Relaxed point defects in PdGeS3 (C2/m)

Each is one defect in a periodic cell, named by the atoms that it adds and removes. Nearby atoms may have rearranged, and its site needn't be the most stable one. Unless it was free, the lattice is the bulk crystal's, which may come from another functional.

Ga in place of one Ge atom (GaGe9Pd10S30, charge +1), loosely relaxed in r2SCAN+rVV10:
50
Lattice="4.4528 -1.7311 8.723 7.0923 8.6557 0.011 -7.0923 8.6557 -0.011" pbc="T T T"
S -1.915 3.396 0.259
S 5.183 8.634 0.277
S -1.907 13.872 0.258
Ga -1.754 8.631 0.866
Ge -1.633 5.148 1.602
Ge -1.646 12.122 1.605
Ge 5.443 6.922 1.676
Ge 5.447 10.346 1.673
S 0.432 1.727 2.51
S 0.415 5.22 2.521
S 0.408 12.068 2.516
S 0.429 15.556 2.509
S -0.423 8.654 2.827
S 3.758 3.431 3.095
S 3.722 6.926 3.112
S 3.727 10.391 3.109
S 3.765 13.886 3.08
S -2.633 8.643 3.151
Pd 0.367 3.467 4.088
Pd 7.489 8.649 4.086
Pd 0.375 13.832 4.083
Pd 0.217 6.903 4.167
Pd 0.232 10.4 4.167
Pd 4.1 5.189 4.622
Pd -2.886 6.917 4.645
Pd 4.084 8.668 4.633
Pd 4.118 12.142 4.611
Pd 4.202 1.734 4.65
S 0.725 1.734 5.608
S 0.756 5.189 5.625
S 7.845 6.918 5.602
S 0.784 12.123 5.627
S 0.665 8.657 5.692
S 4.052 3.459 6.193
S 4.053 6.929 6.196
S 4.04 10.43 6.18
S 4.04 13.861 6.219
S 4.056 0.003 6.258
Ge 6.132 6.945 7.042
Ge 6.129 3.486 7.084
Ge -0.974 5.203 7.083
Ge 6.099 10.398 7.063
Ge -1.004 8.682 7.177
S 6.329 1.793 8.529
S 6.38 5.229 8.454
S -0.714 6.913 8.517
S 6.356 8.659 8.455
S 6.346 12.118 8.471
S 2.576 4.934 8.693
S 2.519 8.868 8.709

Ga in place of one Ge atom (GaGe19Pd20S60, charge -1), relaxed in r2SCAN+rVV10:
100
Lattice="-4.4528 8.6557 -8.723 -4.4528 -8.6557 -8.723 -14.1846 0 -0.022" pbc="T T T"
S -10.795 0 -17.18
Ga -17.699 0.001 -15.817
S -8.548 -1.737 -14.903
S -15.617 -0.005 -14.909
S -8.548 1.726 -14.901
S -12.356 -1.727 -14.382
S -19.461 0.005 -14.378
S -12.356 1.736 -14.383
Pd -15.609 -1.736 -13.354
Pd -15.604 1.725 -13.353
Pd -8.523 -3.467 -13.335
Pd -8.52 -0.006 -13.336
Pd -8.525 3.457 -13.333
Pd -11.913 -3.457 -12.868
Pd -19.019 -1.727 -12.88
Pd -11.914 0.005 -12.87
Pd -19.019 1.736 -12.878
Pd -11.912 3.466 -12.868
S -8.093 -5.198 -11.819
S -15.189 -3.477 -11.831
S -8.084 -1.736 -11.822
S -15.176 -0.006 -11.846
S -8.084 1.725 -11.822
S -15.19 3.467 -11.832
S -8.093 5.189 -11.818
S -11.892 -5.185 -11.299
S -18.975 -3.463 -11.308
S -11.888 -1.725 -11.304
S -18.986 0.004 -11.323
S -11.888 1.735 -11.304
S -18.977 3.473 -11.308
S -11.892 5.193 -11.3
Ge -16.91 -6.924 -10.402
Ge -9.838 -5.195 -10.411
Ge -16.925 -3.473 -10.422
Ge -9.831 -1.733 -10.42
Ge -16.927 -0.001 -10.45
Ge -9.831 1.732 -10.42
Ge -16.927 3.469 -10.423
Ge -9.839 5.195 -10.408
Ge -16.909 6.923 -10.402
S -9.64 -6.922 -9.01
S -16.732 -5.192 -9.006
S -9.642 -3.46 -9.017
S -16.73 -1.727 -9.041
S -9.638 0 -9.023
S -16.731 1.725 -9.041
S -9.642 3.46 -9.016
S -16.734 5.191 -9.008
S -9.64 6.923 -9.008
S -13.452 -6.891 -8.512
S -6.352 -5.193 -8.462
S -13.455 -3.447 -8.477
S -6.351 -1.732 -8.464
S -13.46 0 -8.48
S -6.351 1.729 -8.464
S -13.453 3.448 -8.477
S -6.352 5.192 -8.46
S -13.456 6.891 -8.515
Ge -6.154 -6.922 -7.058
Ge -13.26 -5.219 -7.12
Ge -6.156 -3.462 -7.064
Ge -13.261 -1.729 -7.085
Ge -6.158 -0.001 -7.065
Ge -13.261 1.731 -7.085
Ge -6.157 3.461 -7.064
Ge -13.26 5.222 -7.121
Ge -6.154 6.923 -7.058
S -11.212 -5.192 -6.193
S -4.101 -3.466 -6.176
S -11.209 -1.733 -6.189
S -4.105 -0.005 -6.174
S -11.209 1.725 -6.19
S -4.101 3.456 -6.178
S -11.212 5.181 -6.193
S -14.983 -5.181 -5.67
S -7.898 -3.456 -5.655
S -14.991 -1.722 -5.66
S -7.898 0.004 -5.651
S -14.991 1.731 -5.658
S -7.898 3.465 -5.654
S -14.982 5.189 -5.67
Pd -11.177 -3.465 -4.623
Pd -4.079 -1.735 -4.607
Pd -11.176 -0.004 -4.621
Pd -4.08 1.728 -4.608
Pd -11.178 3.456 -4.623
Pd -14.55 -3.456 -4.151
Pd -14.552 3.466 -4.15
Pd -7.463 -1.728 -4.138
Pd -14.549 0.003 -4.143
Pd -7.466 1.736 -4.137
S -10.729 -1.733 -3.108
S -3.651 -0.004 -3.093
S -10.73 1.725 -3.107
S -14.511 -1.726 -2.576
S -7.448 0.004 -2.569
S -14.511 1.734 -2.577
Ge -5.394 -0.001 -1.678
S -12.256 0 -0.286

Ga in place of one Ge atom (GaGe19Pd20S60, atomic moments summing to 0.8 μB), relaxed in r2SCAN+rVV10:
100
Lattice="-4.4528 8.6557 -8.723 -4.4528 -8.6557 -8.723 -14.1846 0 -0.022" pbc="T T T"
S -10.798 -0.002 -17.2
Ga -17.763 0.003 -15.915
S -8.553 -1.741 -14.906
S -15.725 -0.004 -14.872
S -8.553 1.732 -14.905
S -12.35 -1.726 -14.389
S -12.35 1.731 -14.392
S -19.448 0.006 -14.349
Pd -8.527 -3.468 -13.332
Pd -15.651 -1.734 -13.345
Pd -8.515 -0.004 -13.343
Pd -15.64 1.724 -13.344
Pd -8.528 3.459 -13.331
Pd -11.915 -3.457 -12.872
Pd -18.995 -1.725 -12.88
Pd -11.906 0.004 -12.877
Pd -18.998 1.734 -12.876
Pd -11.916 3.463 -12.877
S -8.095 -5.198 -11.814
S -15.185 -3.473 -11.837
S -8.082 -1.735 -11.826
S -15.186 -0.006 -11.83
S -8.083 1.726 -11.825
S -15.188 3.463 -11.837
S -8.097 5.192 -11.815
S -11.892 -5.184 -11.305
S -18.965 -3.463 -11.316
S -11.877 -1.724 -11.311
S -18.97 0.003 -11.305
S -11.878 1.733 -11.312
S -18.961 3.471 -11.315
S -11.893 5.188 -11.308
Ge -16.913 -6.922 -10.418
Ge -9.842 -5.194 -10.405
Ge -16.916 -3.466 -10.413
Ge -9.824 -1.733 -10.413
Ge -16.918 -0.002 -10.411
Ge -9.825 1.731 -10.414
Ge -16.915 3.462 -10.408
Ge -9.843 5.193 -10.407
Ge -16.911 6.921 -10.416
S -9.652 -6.925 -9.004
S -16.735 -5.193 -9.013
S -9.638 -3.46 -9.012
S -16.725 -1.734 -9.015
S -9.632 0 -9.018
S -16.725 1.729 -9.014
S -9.638 3.46 -9.014
S -16.734 5.193 -9.012
S -9.652 6.924 -9.004
S -13.477 -6.87 -8.549
S -6.354 -5.193 -8.472
S -13.454 -3.443 -8.485
S -6.352 -1.731 -8.465
S -13.458 0.001 -8.481
S -6.355 1.73 -8.465
S -13.455 3.443 -8.484
S -6.354 5.19 -8.47
S -13.48 6.869 -8.549
Ge -6.154 -6.926 -7.078
Ge -13.268 -5.208 -7.128
Ge -6.165 -3.464 -7.069
Ge -13.264 -1.727 -7.085
Ge -6.164 -0.001 -7.065
Ge -13.264 1.728 -7.084
Ge -6.164 3.462 -7.068
Ge -13.272 5.209 -7.126
Ge -6.155 6.924 -7.076
S -11.222 -5.202 -6.197
S -4.112 -3.464 -6.172
S -11.21 -1.736 -6.193
S -4.111 -0.004 -6.171
S -11.21 1.727 -6.192
S -4.11 3.455 -6.173
S -11.225 5.191 -6.195
S -14.987 -5.19 -5.675
S -7.909 -3.458 -5.66
S -14.999 -1.726 -5.666
S -7.907 0.003 -5.655
S -15 1.732 -5.666
S -7.905 3.465 -5.656
S -14.992 5.197 -5.673
Pd -11.181 -3.469 -4.629
Pd -4.083 -1.734 -4.604
Pd -11.175 -0.006 -4.627
Pd -4.083 1.727 -4.604
Pd -11.18 3.459 -4.629
Pd -14.548 -3.46 -4.16
Pd -14.552 0.003 -4.153
Pd -14.549 3.467 -4.16
Pd -7.474 -1.729 -4.143
Pd -7.473 1.735 -4.141
S -10.729 -1.739 -3.118
S -3.65 -0.003 -3.089
S -10.728 1.728 -3.118
S -14.513 -1.73 -2.589
S -7.447 0.003 -2.576
S -14.515 1.736 -2.59
Ge -5.396 -0.001 -1.679
S -12.261 0.001 -0.3

Bi in place of one Ge atom (BiGe9Pd10S30, charge +1), relaxed in r2SCAN+rVV10:
50
Lattice="4.4528 -1.7311 8.723 7.0923 8.6557 0.011 -7.0923 8.6557 -0.011" pbc="T T T"
S -1.893 6.744 0.11
S -1.898 10.524 0.106
S -1.926 13.867 0.248
S -1.924 3.405 0.256
S 5.19 8.633 0.253
Ge -1.64 5.132 1.632
Ge 5.455 6.918 1.645
Ge 5.441 10.346 1.65
Ge -1.649 12.138 1.623
Bi -1.893 8.634 1.763
S 0.432 1.748 2.463
S 0.442 5.179 2.481
S 0.57 8.637 2.526
S 0.433 12.102 2.474
S 0.451 15.538 2.452
S 3.734 3.442 3.105
S 3.787 6.938 3.133
S 3.771 10.377 3.138
S 3.744 13.866 3.111
S -4.018 8.649 3.362
Pd 0.379 3.459 4.066
Pd 0.424 6.919 4.071
Pd 7.55 8.649 4.053
Pd 0.427 10.375 4.064
Pd 0.384 13.838 4.053
Pd 4.126 5.188 4.633
Pd 4.131 12.133 4.643
Pd 3.933 1.707 4.7
Pd -3.17 6.95 4.704
Pd 4.16 8.663 4.658
S 0.731 1.744 5.607
S 0.766 5.183 5.597
S 7.846 6.908 5.606
S 0.71 8.656 5.609
S 0.749 12.123 5.586
S 4.082 3.485 6.22
S 4.077 6.925 6.217
S 4.058 10.407 6.223
S 4.095 13.848 6.233
S 3.95 0.014 6.316
Ge 6.151 3.49 7.066
Ge -0.925 5.205 7.063
Ge 6.141 6.94 7.076
Ge -1.009 8.686 7.059
Ge 6.12 10.402 7.089
S -0.704 6.952 8.445
S 6.371 1.756 8.454
S 6.419 5.214 8.463
S 6.408 8.667 8.465
S 6.389 12.131 8.475

Bi in place of one Ge atom (BiGe9Pd10S30, charge -1), loosely relaxed in r2SCAN+rVV10:
50
Lattice="4.4528 -1.7311 8.723 7.0923 8.6557 0.011 -7.0923 8.6557 -0.011" pbc="T T T"
S -1.935 6.784 0.117
S -1.906 3.424 0.24
S -1.946 10.5 0.151
S -1.924 13.868 0.247
S 5.18 8.642 0.27
Ge -1.641 5.183 1.589
Ge 5.477 10.377 1.645
Ge -1.651 12.117 1.607
Ge 5.471 6.914 1.652
Bi -1.553 8.625 1.919
S 0.443 1.718 2.484
S 0.442 5.187 2.469
S 0.432 12.107 2.484
S 0.438 15.569 2.494
S 1.09 8.662 2.602
S 3.757 3.477 3.121
S 3.798 6.925 3.123
S 3.806 10.426 3.115
S 3.766 13.885 3.103
S -3.885 8.681 3.316
Pd 0.346 3.461 4.059
Pd 0.521 6.938 4.071
Pd 7.444 8.652 4.091
Pd 0.507 10.376 4.086
Pd 0.34 13.842 4.075
Pd 4.12 8.684 4.639
Pd 4.121 12.162 4.639
Pd 3.958 1.746 4.697
Pd 4.114 5.211 4.657
Pd -3.132 6.963 4.686
S 0.663 1.745 5.605
S 0.668 5.174 5.605
S 7.75 6.923 5.628
S 0.759 8.661 5.628
S 0.666 12.146 5.626
S 4.022 3.505 6.249
S 3.998 6.965 6.227
S 4.005 10.429 6.207
S 3.978 0.029 6.276
S 4.027 13.866 6.251
Ge -0.998 8.686 7.04
Ge 6.077 3.513 7.097
Ge -1.003 5.211 7.078
Ge 6.06 6.96 7.093
Ge 6.063 10.429 7.078
S -0.71 6.959 8.442
S 6.362 1.756 8.453
S 6.34 5.245 8.501
S 6.363 8.7 8.463
S 6.344 12.139 8.488

Bi in place of one Ge atom (BiGe9Pd10S30, atomic moments summing to 0.7 μB), relaxed in r2SCAN+rVV10:
50
Lattice="4.4528 -1.7311 8.723 7.0923 8.6557 0.011 -7.0923 8.6557 -0.011" pbc="T T T"
S -1.883 6.764 0.116
S -1.889 10.5 0.122
S -1.917 3.41 0.249
S -1.922 13.86 0.243
S 5.19 8.631 0.257
Ge -1.637 5.154 1.61
Ge 5.457 6.909 1.644
Ge 5.45 10.354 1.645
Ge -1.643 12.118 1.608
Bi -1.719 8.626 1.86
S 0.431 1.731 2.465
S 0.449 5.172 2.468
S 0.832 8.639 2.521
S 0.441 12.102 2.469
S 0.439 15.544 2.464
S 3.75 3.447 3.106
S 3.785 6.929 3.123
S 3.779 10.39 3.124
S 3.755 13.871 3.105
S -3.991 8.655 3.367
Pd 0.371 3.455 4.057
Pd 0.481 6.921 4.055
Pd 7.504 8.645 4.061
Pd 0.472 10.368 4.056
Pd 0.369 13.832 4.057
Pd 4.126 5.193 4.634
Pd 4.14 8.665 4.647
Pd 4.133 12.139 4.634
Pd 3.933 1.717 4.702
Pd -3.163 6.948 4.701
S 0.707 1.739 5.599
S 0.74 5.176 5.592
S 7.805 6.908 5.609
S 0.742 8.652 5.602
S 0.726 12.123 5.593
S 4.074 3.491 6.224
S 4.047 6.934 6.218
S 4.043 10.413 6.211
S 4.082 13.844 6.238
S 3.965 0.014 6.302
Ge -0.994 8.68 7.037
Ge 6.135 3.495 7.071
Ge -0.942 5.198 7.062
Ge 6.11 6.943 7.08
Ge 6.104 10.407 7.079
S 6.379 1.749 8.442
S -0.695 6.951 8.429
S 6.401 5.22 8.473
S 6.401 8.675 8.459
S 6.387 12.127 8.474

V in place of one Ge atom (Ge9Pd10S30V, charge +1), relaxed in r2SCAN+rVV10:
50
Lattice="4.4528 -1.7311 8.723 7.0923 8.6557 0.011 -7.0923 8.6557 -0.011" pbc="T T T"
S -1.913 13.837 0.238
S -1.941 3.443 0.255
S 5.168 8.64 0.265
S -1.822 10.315 0.34
S -1.913 6.966 0.389
Ge -1.634 5.109 1.693
Ge 5.439 6.914 1.656
V -1.625 8.652 1.721
Ge 5.446 10.361 1.661
Ge -1.621 12.16 1.671
S 0.445 8.642 2.443
S 0.438 1.717 2.476
S 0.45 5.172 2.465
S 0.456 12.116 2.47
S 0.427 15.565 2.482
S 3.762 3.459 3.118
S 3.739 6.923 3.12
S -3.305 8.658 3.136
S 3.752 10.383 3.131
S 3.755 13.842 3.142
Pd 0.279 6.919 4.027
Pd 0.283 10.377 4.025
Pd 0.366 3.456 4.055
Pd 7.46 8.649 4.068
Pd 0.369 13.841 4.059
Pd 4.104 5.2 4.649
Pd 4.095 1.742 4.664
Pd -2.99 6.922 4.658
Pd 4.088 8.655 4.656
Pd 4.081 12.112 4.67
S 0.709 1.733 5.584
S 0.675 5.217 5.566
S 7.805 6.923 5.598
S 0.626 8.653 5.562
S 0.716 12.089 5.564
S 4.042 3.484 6.232
S 4.025 6.925 6.23
S 4.018 10.384 6.249
S 3.987 13.854 6.247
S 3.989 0.014 6.252
Ge 6.127 3.474 7.063
Ge -1.014 5.216 7.053
Ge 6.108 6.942 7.06
Ge -1.028 8.672 7.073
Ge 6.108 10.4 7.065
S 6.396 5.206 8.445
S -0.725 6.94 8.445
S 6.408 12.144 8.441
S 6.388 1.745 8.459
S 6.383 8.669 8.456

V in place of one Ge atom (Ge9Pd10S30V, charge -1, atomic moments summing to 1.8 μB), relaxed in r2SCAN+rVV10:
50
Lattice="4.4528 -1.7311 8.723 7.0923 8.6557 0.011 -7.0923 8.6557 -0.011" pbc="T T T"
S -1.93 3.426 0.249
S -1.925 13.852 0.242
S -1.966 6.937 0.297
S 5.181 8.638 0.264
S -1.913 10.354 0.254
Ge -1.669 5.2 1.605
Ge -1.641 12.076 1.589
Ge 5.445 6.904 1.651
Ge 5.454 10.37 1.651
V -1.595 8.656 1.773
S 0.437 1.715 2.482
S 0.404 5.173 2.479
S 0.545 8.65 2.508
S 0.428 12.119 2.477
S 0.427 15.571 2.486
S 3.78 3.459 3.108
S 3.746 6.923 3.11
S 3.764 10.38 3.12
S 3.757 13.829 3.13
S -3.377 8.642 3.165
Pd 0.351 3.454 4.062
Pd 0.346 6.921 4.054
Pd 7.442 8.651 4.079
Pd 0.358 10.388 4.055
Pd 0.356 13.846 4.065
Pd 4.114 5.199 4.638
Pd 4.094 8.652 4.649
Pd 4.088 1.733 4.659
Pd -3.011 6.912 4.658
Pd 4.099 12.11 4.66
S 0.694 1.731 5.599
S 0.694 5.184 5.594
S 7.771 6.927 5.615
S 0.702 8.659 5.584
S 0.718 12.132 5.604
S 4.022 0.007 6.241
S 4.052 3.492 6.227
S 4.001 6.93 6.233
S 4.016 10.381 6.242
S 4.021 13.832 6.255
Ge -0.989 8.673 7.049
Ge 6.116 3.493 7.071
Ge -0.992 5.201 7.062
Ge 6.073 6.944 7.081
Ge 6.092 10.399 7.079
S 6.38 1.751 8.449
S -0.709 6.941 8.436
S 6.366 5.22 8.472
S 6.378 8.671 8.468
S 6.382 12.126 8.466

V in place of one Ge atom (Ge9Pd10S30V, atomic moments summing to 0.9 μB), relaxed in r2SCAN+rVV10:
50
Lattice="4.4528 -1.7311 8.723 7.0923 8.6557 0.011 -7.0923 8.6557 -0.011" pbc="T T T"
S -1.913 13.833 0.247
S -1.933 3.439 0.251
S 5.172 8.637 0.266
S -1.855 10.289 0.332
S -1.948 6.987 0.365
Ge -1.645 5.172 1.637
Ge -1.622 12.097 1.629
Ge 5.446 6.904 1.652
Ge 5.45 10.368 1.652
V -1.619 8.645 1.809
S 0.436 1.716 2.477
S 0.431 5.173 2.471
S 0.517 8.649 2.466
S 0.45 12.119 2.478
S 0.43 15.569 2.484
S 3.78 3.459 3.114
S 3.75 6.921 3.117
S -3.416 8.652 3.141
S 3.761 10.381 3.125
S 3.765 13.837 3.133
Pd 0.308 6.924 4.037
Pd 0.326 10.38 4.042
Pd 0.356 3.454 4.056
Pd 7.444 8.65 4.073
Pd 0.367 13.847 4.063
Pd 4.114 5.2 4.644
Pd -3.001 6.925 4.647
Pd 4.097 1.735 4.653
Pd 4.097 8.654 4.651
Pd 4.092 12.112 4.66
S 0.7 1.733 5.59
S 0.684 5.205 5.573
S 7.789 6.928 5.608
S 0.657 8.653 5.572
S 0.72 12.11 5.581
S 3.998 0.013 6.239
S 4.051 3.481 6.226
S 4.015 6.927 6.23
S 4.018 10.386 6.242
S 4.004 13.851 6.239
Ge -1.005 5.213 7.05
Ge 6.126 3.478 7.065
Ge 6.091 6.942 7.07
Ge -1.017 8.672 7.059
Ge 6.099 10.406 7.07
S -0.724 6.942 8.438
S 6.39 1.743 8.455
S 6.38 5.208 8.456
S 6.376 8.674 8.458
S 6.395 12.144 8.45

As in place of one S atom (AsGe10Pd10S29, charge -1), relaxed in r2SCAN+rVV10:
50
Lattice="4.4528 -1.7311 8.723 7.0923 8.6557 0.011 -7.0923 8.6557 -0.011" pbc="T T T"
S -1.798 3.428 0.186
S 5.225 8.617 0.249
S -1.83 13.834 0.221
S -1.927 6.927 0.293
S -1.95 10.356 0.3
Ge -1.613 5.156 1.627
Ge 5.474 6.889 1.645
Ge 5.499 10.367 1.614
Ge -1.642 12.114 1.646
Ge -1.72 8.638 1.727
S 0.469 1.709 2.471
S 0.465 5.181 2.473
S 0.386 8.646 2.503
S 0.44 12.099 2.487
S 0.453 15.562 2.483
S 3.749 3.557 3.062
S 3.768 6.936 3.105
S 3.801 10.384 3.083
S 3.79 13.776 3.055
S -3.407 8.659 3.194
Pd 0.37 3.455 4.051
Pd 0.356 6.915 4.067
Pd 7.454 8.646 4.069
Pd 0.352 10.377 4.078
Pd 0.364 13.839 4.064
Pd 4.125 8.669 4.634
Pd 4.126 12.11 4.638
Pd 4.023 1.783 4.672
Pd 4.11 5.228 4.654
Pd -3.072 6.892 4.658
S 0.676 1.731 5.589
S 0.706 5.184 5.586
S 7.769 6.923 5.609
S 0.668 8.648 5.606
S 0.708 12.124 5.597
S 4.035 3.512 6.248
S 4.012 6.96 6.237
S 4.014 10.394 6.231
S 4.031 13.829 6.239
As 3.713 0.021 6.294
Ge -1.108 8.678 7.032
Ge 6.108 3.472 7.085
Ge -0.988 5.224 7.065
Ge 6.083 6.946 7.084
Ge 6.086 10.414 7.078
S 6.472 1.749 8.441
S -0.646 6.941 8.432
S 6.389 5.221 8.466
S 6.378 8.682 8.466
S 6.422 12.134 8.455

As in place of one S atom (AsGe10Pd10S29, charge +1), loosely relaxed in r2SCAN+rVV10:
50
Lattice="4.4528 -1.7311 8.723 7.0923 8.6557 0.011 -7.0923 8.6557 -0.011" pbc="T T T"
As 1.27 10.417 0.1
S -1.92 3.413 0.232
S -1.79 6.874 0.213
S 5.159 8.66 0.25
S -1.15 10.378 0.169
S -1.85 13.862 0.231
Ge -1.586 5.132 1.626
Ge 5.475 6.945 1.652
Ge -1.41 8.517 1.654
Ge 5.477 10.364 1.661
Ge -1.402 12.219 1.656
S 0.421 1.698 2.575
S 0.46 5.105 2.561
S 0.6 8.577 2.587
S 0.622 12.178 2.59
S 0.422 15.602 2.576
S -3.215 8.723 2.931
S 3.892 3.399 2.963
S 3.754 13.892 3.013
S 3.74 6.912 3.063
S 3.732 10.392 3.069
Pd 0.414 6.863 4.138
Pd 0.456 10.376 4.112
Pd 0.311 3.415 4.168
Pd 7.359 8.655 4.186
Pd 0.356 13.881 4.177
Pd 4.163 1.734 4.548
Pd 4.109 5.161 4.544
Pd -2.974 6.973 4.511
Pd 4.026 8.66 4.603
Pd 4.027 12.173 4.562
S 0.714 8.638 5.645
S 0.686 5.152 5.676
S 0.717 12.118 5.656
S 7.656 6.972 5.753
S 7.648 10.349 5.765
S 4.009 0.026 6.129
S 4.025 3.443 6.142
S 3.882 6.864 6.127
S 3.858 10.463 6.128
S 3.967 13.941 6.122
Ge -1.075 5.268 7.045
Ge -1.041 8.675 7.042
Ge 6.069 3.434 7.072
Ge 5.896 6.874 7.128
Ge 5.86 10.482 7.121
S -0.763 6.974 8.449
S 6.353 1.714 8.464
S 6.321 5.14 8.474
S 6.234 12.223 8.47

As in place of one S atom (AsGe10Pd10S29, atomic moments summing to 0.5 μB), relaxed in r2SCAN+rVV10:
50
Lattice="4.4528 -1.7311 8.723 7.0923 8.6557 0.011 -7.0923 8.6557 -0.011" pbc="T T T"
As 1.945 10.411 0.039
S -1.904 6.89 0.229
S -1.825 10.371 0.215
S -1.938 3.42 0.259
S 5.166 8.645 0.281
S -1.905 13.846 0.252
Ge -1.65 5.169 1.637
Ge -1.633 8.625 1.611
Ge -1.617 12.106 1.624
Ge 5.452 6.907 1.671
Ge 5.467 10.363 1.68
S 0.441 1.709 2.517
S 0.423 5.151 2.485
S 0.436 8.626 2.468
S 0.458 12.113 2.473
S 0.431 15.586 2.508
S 3.773 3.471 3.088
S 3.759 6.934 3.139
S -3.339 8.67 3.054
S 3.769 10.383 3.147
S 3.737 13.849 3.097
Pd 0.372 10.373 4.041
Pd 0.337 3.447 4.09
Pd 0.361 6.906 4.053
Pd 7.428 8.647 4.12
Pd 0.358 13.842 4.072
Pd 4.091 1.741 4.608
Pd 4.108 5.198 4.645
Pd -3.011 6.945 4.595
Pd 4.108 8.664 4.681
Pd 4.094 12.139 4.653
S 0.678 1.736 5.638
S 0.69 5.199 5.597
S 7.773 6.91 5.634
S 0.696 8.65 5.575
S 0.704 12.098 5.581
S 4.006 0.02 6.188
S 4.018 3.457 6.207
S 4.02 6.919 6.242
S 4.007 10.426 6.24
S 4.001 13.899 6.205
Ge 6.093 3.451 7.049
Ge -1.018 5.251 7.045
Ge -1.014 8.677 7.027
Ge 6.094 6.92 7.131
Ge 6.073 10.433 7.136
S 6.365 1.726 8.439
S -0.737 6.973 8.433
S 6.377 5.135 8.459
S 6.349 12.218 8.464

Sn in place of one S atom (Ge10Pd10S29Sn, charge -2), relaxed in r2SCAN+rVV10:
50
Lattice="4.4528 -1.7311 8.723 7.0923 8.6557 0.011 -7.0923 8.6557 -0.011" pbc="T T T"
S -1.71 3.393 0.098
S 5.274 8.597 0.208
S -1.743 13.832 0.177
S -1.905 6.935 0.325
S -1.975 10.339 0.342
Ge -1.544 5.129 1.611
Ge 5.497 6.869 1.633
Ge 5.539 10.362 1.564
Ge -1.626 12.128 1.636
Ge -1.791 8.626 1.799
S 0.499 1.703 2.445
S 0.535 5.198 2.464
S 0.344 8.654 2.522
S 0.458 12.088 2.484
S 0.475 15.549 2.476
S 3.757 3.65 2.993
S 3.845 10.384 3.043
S 3.875 13.749 3.022
S 3.772 6.94 3.088
S -3.463 8.67 3.271
Pd 0.384 3.46 4.028
Pd 7.434 8.64 4.049
Pd 0.377 6.918 4.073
Pd 0.348 10.379 4.092
Pd 0.363 13.828 4.057
Pd 4.136 8.672 4.612
Pd 4.16 12.102 4.624
Pd 4.014 1.846 4.693
Pd 4.122 5.246 4.652
Pd -3.151 6.838 4.687
S 0.622 1.73 5.564
S 0.718 5.174 5.578
S 7.71 6.918 5.599
S 0.643 8.65 5.621
S 0.712 12.133 5.607
S 3.973 6.975 6.239
S 3.986 10.389 6.224
S 4.052 3.545 6.266
S 4.036 13.792 6.255
Sn 3.322 0.033 6.435
Ge 6.12 3.468 7.11
Ge -0.974 5.229 7.069
Ge 6.036 6.949 7.095
Ge -1.171 8.687 7.054
Ge 6.05 10.413 7.081
S -0.556 6.913 8.435
S 6.466 12.118 8.443
S 6.558 1.772 8.46
S 6.403 5.242 8.475
S 6.362 8.685 8.471

Sn in place of one S atom (Ge10Pd10S29Sn), loosely relaxed in r2SCAN+rVV10:
50
Lattice="4.4528 -1.7311 8.723 7.0923 8.6557 0.011 -7.0923 8.6557 -0.011" pbc="T T T"
S -1.905 6.875 0.199
S -1.71 10.373 0.16
S -1.905 13.867 0.248
S -2.009 3.378 0.292
S 5.132 8.671 0.318
Sn 2.103 10.413 0.573
Ge -1.708 5.177 1.646
Ge -1.662 8.62 1.567
Ge -1.642 12.11 1.595
Ge 5.418 6.905 1.705
Ge 5.554 10.358 1.727
S 0.514 1.712 2.543
S 0.371 5.136 2.481
S 0.399 8.63 2.464
S 0.425 12.11 2.486
S 0.402 15.603 2.527
S -3.36 8.679 3.01
S 3.76 3.466 3.061
S 3.68 13.854 3.093
S 3.724 6.934 3.167
S 3.853 10.378 3.209
Pd 0.356 6.901 4.046
Pd 0.338 3.445 4.109
Pd 0.357 10.367 4.053
Pd 0.362 13.845 4.085
Pd 7.447 8.655 4.154
Pd 4.094 1.738 4.579
Pd 4.101 5.184 4.646
Pd -3.033 6.956 4.571
Pd 4.12 8.647 4.725
Pd 4.099 12.159 4.674
S 0.68 5.214 5.595
S 7.757 6.893 5.643
S 0.714 8.639 5.573
S 0.725 12.084 5.586
S 0.698 1.753 5.667
S 4.012 0.025 6.162
S 4.023 3.431 6.192
S 3.976 13.937 6.203
S 4.028 6.885 6.263
S 4.041 10.447 6.254
Ge 6.1 3.429 7.039
Ge -1.036 5.278 7.038
Ge -1.01 8.676 7.012
Ge 6.112 6.957 7.2
Ge 6.098 10.392 7.214
S 6.355 1.707 8.434
S 6.378 5.085 8.447
S -0.752 6.994 8.433
S 6.343 12.274 8.451

Sn in place of one S atom (Ge10Pd10S29Sn, charge +2), relaxed in r2SCAN+rVV10:
50
Lattice="4.4528 -1.7311 8.723 7.0923 8.6557 0.011 -7.0923 8.6557 -0.011" pbc="T T T"
S -1.881 6.888 0.23
S -1.888 10.375 0.224
S -2.046 13.804 0.327
S 5.052 8.673 0.387
S -2.164 3.487 0.451
Ge -1.428 8.637 1.536
Ge -1.639 5.256 1.733
Ge 5.45 6.866 1.708
Ge -1.634 12.062 1.668
Ge 5.39 10.398 1.789
S 0.426 1.711 2.449
S 0.478 5.126 2.428
S 0.629 8.617 2.391
S 0.464 12.117 2.439
S 0.477 15.571 2.431
S -3.079 8.642 3.087
S 3.79 3.322 3.231
S 3.796 6.921 3.214
S -3.255 5.429 3.324
S 3.738 10.462 3.282
Pd 0.375 3.453 4.032
Pd 0.498 6.896 3.984
Pd 7.376 8.638 4.033
Pd 0.473 10.356 3.981
Pd 0.423 13.826 4.02
Pd 4.349 1.562 4.677
Pd 4.077 5.118 4.686
Pd 4.065 8.686 4.748
Pd -2.627 7.223 4.834
Pd 4.089 12.265 4.765
S 0.83 8.633 5.478
S 0.7 12.084 5.549
S 0.544 1.723 5.569
S 0.722 5.18 5.559
S 7.712 6.922 5.575
S 4.01 3.354 6.238
S 3.989 6.888 6.261
S 3.944 10.468 6.299
S 4.073 14.024 6.334
Sn 2.579 0.041 6.574
Ge -1.119 8.566 6.61
Ge 6.096 3.41 7.034
Ge -0.929 5.228 7.09
Ge 6.035 6.893 7.125
Ge 5.993 10.419 7.153
S 6.161 1.539 8.221
S -0.724 7.066 8.29
S 6.416 5.135 8.44
S 6.418 8.65 8.463
S 6.395 12.151 8.497
